Relaxed surfaces of Ba3Sr6Mg6Cu6P8As4 (C2/m)

Miller indices refer to the conventional cell with roughly a = 7.4 Å, b = 12.8 Å, c = 16.1 Å, beta = 90.0°. A slab's termination, or an adsorbate's site, needn't be the most stable one. Unless it was free, the lattice is the bulk crystal's, which may come from another functional.

A (001) slab (4 As, 3 Ba, 6 Cu, 6 Mg, 8 P and 6 Sr atoms), relaxed in r2SCAN:
33
Lattice="7.3665 0 0 3.683 6.3798 0 0 0 30.0908" pbc="T T F"
Mg 6.107 2.181 8.031
Mg 2.519 4.253 8.029
Mg 6.107 6.324 8.029
As 1.228 2.126 8.631
As 8.594 6.379 8.631
P 4.911 4.253 8.731
Sr 3.686 2.13 10.702
Sr 7.362 4.253 10.702
Sr 3.686 6.375 10.702
Cu 4.911 0 12.748
Cu 1.228 2.126 12.748
P 2.456 0 12.768
P 6.139 2.126 12.768
P 2.455 4.253 12.768
Cu 4.911 4.253 12.751
Ba 0 0 15.045
Ba 3.684 2.127 15.045
Ba 7.366 4.252 15.045
Cu 2.455 0 17.343
P 4.911 -0.001 17.323
P 1.228 2.127 17.323
Cu 6.139 2.126 17.34
Cu 2.455 4.253 17.343
P 4.911 4.254 17.323
Sr 7.364 0.005 19.389
Sr 3.688 2.127 19.389
Sr 7.364 4.249 19.389
P 6.139 2.126 21.36
As 2.456 0 21.46
As 2.455 4.253 21.46
Mg 4.943 0.055 22.061
Mg 8.531 2.127 22.061
Mg 4.942 4.199 22.06
